Relaxed point defects in MgO2 (Pa-3)

Each is one defect in a periodic cell, named by the atoms that it adds and removes. Nearby atoms may have rearranged, and its site needn't be the most stable one. Unless it was free, the lattice is the bulk crystal's, which may come from another functional.

One O vacancy (Mg36O71), relaxed in r2SCAN:
107
Lattice="0 -4.8343 -9.6685 -9.6685 0 4.8343 -14.5028 14.5028 14.5028" pbc="T T T"
O -4.39 -1.981 -5.281
O -7.666 -4.354 -5.225
Mg -9.658 -4.82 -4.823
Mg -2.416 -2.414 -4.831
Mg -7.218 -2.384 -4.739
O -5.239 -2.856 -4.435
O -4.438 -0.467 -2.853
Mg -9.566 -2.382 -2.379
O -7.244 -2.41 -2.409
Mg -4.94 -2.446 -2.449
Mg -7.282 -0.106 -2.445
Mg -2.43 -0.011 -2.412
O -11.628 -1.984 -1.984
O -5.312 0.383 -1.996
O -7.687 0.394 -0.463
O -9.261 -1.974 -0.395
O -12.512 0.437 -0.425
O -2.845 0.435 -0.425
O -9.233 2.84 -0.421
Mg -9.678 0.011 0.015
Mg -4.842 -0.009 -0.007
Mg -12.082 2.422 0.002
Mg -7.25 2.401 -0.009
Mg -9.66 4.822 0.011
O -6.833 -0.475 0.396
O -11.661 -0.424 0.439
O -10.094 1.991 0.445
O -5.265 1.977 0.431
O -9.238 -0.418 2.004
O -12.517 1.983 2.001
O -7.672 1.986 1.993
O -2.832 1.997 1.996
O -14.078 4.396 2.001
O -9.234 4.406 1.995
Mg -7.249 0.002 2.419
Mg -14.518 2.399 2.424
Mg -9.654 2.42 2.438
Mg -4.834 2.417 2.414
Mg -12.091 4.839 2.424
O -5.261 0.423 2.835
O -16.497 2.834 2.842
O -10.099 5.268 2.844
O -10.103 0.438 2.862
O -11.654 2.841 2.862
O -6.82 2.844 2.864
O -14.934 5.264 2.853
O -14.071 2.835 4.406
O -9.199 2.859 4.442
O -17.348 5.261 4.411
O -12.516 5.276 4.409
O -7.683 5.28 4.388
O -14.068 7.697 4.408
Mg -14.501 4.837 4.836
Mg -9.673 4.852 4.827
Mg -12.083 7.272 4.847
Mg -12.07 2.419 4.853
O -6.811 4.433 5.239
O -10.051 2.004 5.317
O -16.486 4.398 5.264
O -11.654 4.413 5.262
O -14.93 6.839 5.267
O -10.101 6.834 5.26
O -14.068 4.41 6.819
O -9.267 4.432 6.814
O -17.348 6.833 6.811
O -12.505 6.839 6.83
O -7.681 6.794 6.823
O -14.02 9.292 6.835
Mg -16.91 4.835 7.248
Mg -19.348 7.254 7.235
Mg -14.485 7.275 7.249
Mg -12.082 4.837 7.252
Mg -9.666 7.253 7.254
Mg -16.904 9.684 7.251
O -14.924 5.278 7.672
O -10.111 5.28 7.691
O -21.33 7.687 7.68
O -16.485 7.69 7.672
O -11.652 7.712 7.684
O -14.896 10.141 7.692
O -18.908 7.682 9.228
O -14.072 7.686 9.243
O -17.341 10.098 9.234
O -12.523 10.075 9.268
Mg -14.494 4.843 9.656
Mg -16.92 7.251 9.671
Mg -19.324 9.662 9.658
Mg -14.508 9.665 9.686
O -14.93 6.822 10.098
O -16.49 9.236 10.098
O -11.65 9.228 10.119
O -21.315 9.28 10.137
O -14.944 11.654 10.12
O -12.513 11.665 11.642
O -18.891 9.227 11.65
O -17.375 11.658 11.658
Mg -16.92 9.672 12.089
Mg -21.718 9.774 12.12
Mg -14.499 12.09 12.093
O -19.735 10.076 12.527
O -16.501 12.511 12.511
O -18.95 12.504 14.025
Mg -21.782 12.059 14.405
Mg -16.932 12.089 14.488
O -19.802 11.649 14.899
O -16.488 14.073 14.932
O -18.9 14.071 16.48

One interstitial H atom (HMg32O64, charge +1), loosely relaxed in r2SCAN:
97
Lattice="9.6685 0 0 0 9.6685 0 0 0 9.6685" pbc="T T T"
Mg 4.831 4.84 0.004
Mg 9.662 4.828 0.005
O 9.194 1.987 0.375
O 2.845 4.382 0.445
O 7.678 4.4 0.434
O 4.4 6.826 0.428
O 9.23 6.808 0.431
O 2.85 9.206 0.385
O 7.676 9.241 0.427
O 4.386 1.993 0.452
O 1.76 1.752 1.749
O 6.818 1.985 1.985
O 0.454 4.385 1.991
O 5.292 4.443 1.986
O 1.988 6.815 1.987
O 6.824 6.818 1.982
O 0.378 9.192 1.987
O 5.253 9.257 1.977
H 2.423 2.399 2.423
Mg 4.864 2.444 2.445
Mg 9.642 2.388 2.385
Mg 7.269 4.839 2.421
Mg 2.449 4.86 2.443
Mg 9.658 7.218 2.423
Mg 4.848 7.281 2.409
Mg 2.389 9.636 2.388
Mg 7.233 9.661 2.411
O 4.382 0.447 2.839
O 9.212 0.387 2.845
O 7.685 2.846 2.846
O 4.458 5.311 2.843
O 2.849 7.683 2.845
O 7.681 7.681 2.849
O 9.251 5.242 2.853
O 3.081 3.079 3.089
O 1.993 0.448 4.387
O 6.826 0.431 4.398
O 0.449 2.837 4.382
O 1.986 5.292 4.449
O 6.828 5.258 4.405
O 0.436 7.673 4.404
O 5.273 7.692 4.401
O 5.308 2.843 4.457
Mg 4.842 0.003 4.825
Mg 7.283 2.407 4.841
Mg 0.001 4.825 4.839
Mg 4.842 4.839 4.831
Mg 2.428 7.27 4.835
Mg 7.252 7.25 4.833
Mg 0.005 9.66 4.828
Mg 2.443 2.44 4.864
O 2.855 9.248 5.245
O 4.446 1.988 5.294
O 9.258 1.98 5.254
O 7.689 4.4 5.271
O 2.849 4.466 5.305
O 4.407 6.827 5.259
O 9.238 6.819 5.267
O 7.684 9.239 5.264
O 1.987 1.987 6.818
O 6.823 1.983 6.819
O 0.433 4.398 6.825
O 5.259 4.408 6.824
O 1.988 6.824 6.82
O 6.822 6.818 6.818
O 0.434 9.23 6.81
O 5.265 9.237 6.816
Mg 9.66 2.41 7.236
Mg 4.841 7.251 7.247
Mg 2.426 9.662 7.217
Mg 4.845 2.422 7.268
Mg 2.408 4.837 7.287
Mg 7.251 4.835 7.252
Mg 9.664 7.248 7.255
Mg 7.251 9.665 7.25
O 4.401 0.433 7.675
O 9.244 0.423 7.675
O 2.849 2.845 7.684
O 7.681 2.849 7.68
O 4.4 5.269 7.69
O 9.239 5.262 7.684
O 2.848 7.676 7.681
O 7.682 7.681 7.681
O 1.988 0.365 9.196
O 6.814 0.431 9.231
O 0.391 2.843 9.209
O 5.246 2.852 9.249
O 6.82 5.262 9.238
O 0.428 7.672 9.243
O 5.265 7.682 9.235
O 1.981 5.251 9.258
Mg 2.391 2.39 9.639
Mg 4.834 0.007 9.66
Mg 7.221 2.424 9.659
Mg 2.409 7.229 9.665
Mg 7.251 7.251 9.666
Mg 9.663 9.662 9.666

One interstitial H atom (HMg32O64, charge -1), relaxed in r2SCAN:
97
Lattice="9.6685 0 0 0 9.6685 0 0 0 9.6685" pbc="T T T"
Mg 0.034 0.03 0.019
Mg 0.007 4.822 0.004
Mg 4.835 4.843 0.014
O 9.151 1.996 0.348
O 4.4 2.006 0.447
O 2.849 4.392 0.44
O 7.684 4.414 0.426
O 4.412 6.835 0.424
O 9.236 6.805 0.424
O 2.856 9.205 0.372
O 7.688 9.251 0.42
O 1.754 1.752 1.734
O 6.811 2.001 1.988
O 0.458 4.402 1.989
O 5.311 4.46 1.982
O 2.001 6.81 1.988
O 6.833 6.826 1.974
O 0.36 9.149 1.985
O 5.273 9.262 1.972
Mg 0.018 2.369 2.35
Mg 2.364 0.016 2.352
Mg 7.25 0.011 2.406
H 2.423 2.417 2.41
Mg 7.27 4.838 2.419
Mg 9.667 7.219 2.421
Mg 4.853 7.301 2.404
Mg 4.834 2.481 2.479
Mg 2.488 4.835 2.475
O 4.392 0.449 2.835
O 9.21 0.39 2.844
O 7.71 2.849 2.838
O 4.492 5.371 2.84
O 2.85 7.709 2.837
O 7.687 7.689 2.849
O 9.247 5.258 2.854
O 3.099 3.099 3.088
O 6.837 0.437 4.398
O 2.002 0.456 4.385
O 0.453 2.847 4.38
O 6.833 5.269 4.405
O 0.441 7.684 4.4
O 5.285 7.712 4.401
O 5.374 2.853 4.479
O 1.995 5.311 4.454
Mg 0.018 0.009 4.814
Mg 4.843 0.029 4.822
Mg 7.301 2.419 4.839
Mg 2.485 2.487 4.823
Mg 0.029 4.832 4.832
Mg 4.816 4.815 4.805
Mg 2.434 7.267 4.829
Mg 7.26 7.257 4.829
O 2.865 9.243 5.24
O 4.466 1.996 5.301
O 9.261 1.987 5.259
O 7.713 4.418 5.269
O 4.421 6.834 5.254
O 9.243 6.822 5.267
O 7.699 9.238 5.264
O 2.853 4.492 5.362
O 2 2 6.797
O 6.83 1.989 6.82
O 0.436 4.411 6.825
O 5.269 4.42 6.822
O 1.988 6.833 6.816
O 6.828 6.826 6.813
O 0.437 9.235 6.796
O 5.284 9.241 6.809
Mg 7.265 0.01 7.249
Mg 0.008 2.418 7.235
Mg 7.257 4.842 7.244
Mg 4.844 7.259 7.241
Mg 2.437 9.667 7.202
Mg 4.843 2.431 7.258
Mg 2.417 4.855 7.292
Mg 0.009 7.262 7.251
O 4.417 0.438 7.671
O 9.253 0.432 7.674
O 2.849 2.852 7.693
O 7.69 2.864 7.677
O 4.417 5.285 7.7
O 9.238 5.278 7.686
O 2.864 7.687 7.678
O 7.692 7.692 7.678
O 1.998 0.356 9.132
O 6.809 0.435 9.225
O 0.389 2.855 9.194
O 5.259 2.866 9.235
O 6.822 5.281 9.229
O 0.433 7.682 9.24
O 5.277 7.697 9.226
O 1.985 5.272 9.254
Mg 4.825 0.019 9.663
Mg 2.371 2.361 9.665
Mg 7.218 2.432 9.656
Mg 2.42 7.249 9.665
Mg 7.262 7.265 9.663

One interstitial H atom (HMg16O32, net moment 1 μB), relaxed in r2SCAN with the lattice free:
49
Lattice="-4.8209 -4.8545 -4.8545 -4.8545 -4.8209 4.8545 -4.8545 4.8545 -4.8209" pbc="T T T"
O -9.264 -0.433 -7.702
O -6.878 -1.971 -6.867
O -11.688 -2.008 -6.843
O -9.271 -2.044 -5.322
O -7.674 0.435 -5.311
O -7.725 -4.437 -5.249
Mg -7.265 -2.431 -4.862
Mg -9.673 -0.024 -4.883
Mg -4.857 -4.839 -4.841
Mg -12.119 -2.414 -4.845
Mg -7.282 2.423 -4.845
O -10.131 -2.881 -4.453
O -6.805 -0.425 -4.474
O -5.259 -2.818 -4.401
O -5.283 1.992 -4.439
O -9.053 -0.643 -3.074
O -9.263 -5.271 -2.863
O -7.652 -2.891 -2.856
O -4.425 -0.432 -2.864
O -2.894 2.015 -2.874
Mg -9.672 -2.452 -2.453
Mg -7.244 -0.023 -2.454
Mg -9.712 -7.231 -2.415
Mg -7.262 -4.871 -2.427
Mg -12.123 -4.812 -2.442
Mg -4.831 -2.428 -2.422
H -9.709 0.013 -2.418
Mg -2.465 0.015 -2.415
Mg -4.879 2.42 -2.447
O -10.122 -4.412 -2.006
O -5.266 -4.429 -2.022
O -11.678 -1.962 -1.994
O -6.815 -2.023 -1.995
O -5.284 0.425 -2.005
O -9.253 -6.802 -0.416
O -7.688 -4.413 -0.439
O -9.285 -1.956 -0.443
O -4.426 -1.999 -0.43
O -7.734 0.437 -0.449
Mg -9.68 -4.818 -0.011
Mg -7.282 -2.414 -0.007
Mg -4.884 -0.011 -0.004
O -6.829 -5.266 0.434
O -5.278 -2.873 0.428
O -6.876 -0.416 0.425
O -2.036 -0.443 0.442
O -7.697 -7.675 1.974
O -2.885 -2.867 1.979
O -5.511 -4.185 3.059

One Mg vacancy (Mg35O72, net moment 2 μB), relaxed in r2SCAN:
107
Lattice="0 -4.8343 -9.6685 -9.6685 0 4.8343 -14.5028 14.5028 14.5028" pbc="T T T"
O -5.265 -4.408 -6.822
O -7.569 -4.403 -5.262
O -4.4 -1.986 -5.266
Mg -7.259 -2.419 -4.823
Mg -2.412 -2.417 -4.84
O -5.257 -2.842 -4.405
O -7.675 -2.839 -2.843
O -4.405 -0.43 -2.848
Mg -9.655 -2.427 -2.426
Mg -4.834 -2.416 -2.419
Mg -7.25 0.004 -2.421
Mg -2.411 -0.013 -2.412
O -11.647 -1.988 -1.994
O -6.819 -1.98 -1.983
O -5.265 0.426 -1.989
O -9.241 -1.988 -0.434
O -12.515 0.43 -0.438
O -7.684 0.431 -0.431
O -2.874 0.42 -0.432
O -9.238 2.853 -0.436
Mg -9.676 0.005 -0.026
Mg -4.859 -0.007 0.003
Mg -7.257 2.417 0.001
O -11.658 -0.431 0.419
O -6.833 -0.429 0.433
O -10.094 1.992 0.423
O -5.266 1.985 0.43
O -9.249 -0.427 1.958
O -12.513 1.98 1.987
O -7.681 1.987 1.993
O -2.84 1.988 1.983
O -14.071 4.398 1.997
O -9.24 4.406 1.987
Mg -7.271 -0.005 2.426
Mg -14.501 2.409 2.417
Mg -9.664 2.412 2.428
Mg -4.835 2.413 2.418
Mg -12.084 4.837 2.423
O -10.099 0.43 2.736
O -16.489 2.846 2.846
O -11.654 2.841 2.845
O -10.096 5.268 2.845
O -6.824 2.848 2.852
O -14.071 2.836 4.403
O -9.238 2.875 4.41
O -17.349 5.263 4.404
O -12.517 5.267 4.408
O -7.678 5.269 4.403
O -14.076 7.571 4.407
Mg -12.077 2.399 4.825
Mg -14.5 4.809 4.828
Mg -9.671 4.862 4.837
Mg -12.094 7.271 4.84
O -10.095 2.1 5.258
O -16.492 4.402 5.262
O -11.654 4.404 5.257
O -6.822 4.408 5.261
O -14.933 6.795 5.255
O -10.1 6.835 5.262
O -14.075 4.403 6.82
O -9.235 4.413 6.82
O -17.347 6.823 6.813
O -12.517 6.83 6.82
O -7.682 6.825 6.819
O -14.073 9.241 6.929
Mg -16.92 4.835 7.25
Mg -12.087 4.834 7.242
Mg -19.336 7.258 7.247
Mg -14.507 7.259 7.237
Mg -9.67 7.262 7.248
Mg -16.9 9.675 7.24
O -14.931 5.264 7.678
O -10.1 5.273 7.669
O -21.331 7.683 7.683
O -16.49 7.684 7.672
O -11.658 7.691 7.678
O -14.921 10.098 7.707
O -18.905 7.686 9.235
O -14.077 7.679 9.242
O -17.338 10.1 9.232
O -12.513 10.102 9.246
Mg -14.501 4.834 9.665
Mg -16.914 7.254 9.664
Mg -12.085 7.253 9.667
Mg -19.312 9.678 9.663
Mg -14.495 9.666 9.692
O -14.933 6.818 10.101
O -16.487 9.24 10.096
O -11.656 9.241 10.103
O -21.297 9.251 10.098
O -14.93 11.659 10.099
O -17.352 11.651 11.648
O -18.905 9.245 11.654
O -12.524 11.659 11.659
Mg -21.759 9.684 12.077
Mg -16.921 9.667 12.086
Mg -14.516 12.098 12.092
O -19.766 10.101 12.513
O -14.936 10.092 12.514
O -16.496 12.51 12.508
O -18.914 12.513 14.07
Mg -19.338 9.671 14.503
Mg -21.759 12.088 14.506
Mg -16.912 12.09 14.488
O -19.771 11.657 14.931
O -16.602 14.074 14.928
O -18.906 14.079 16.487
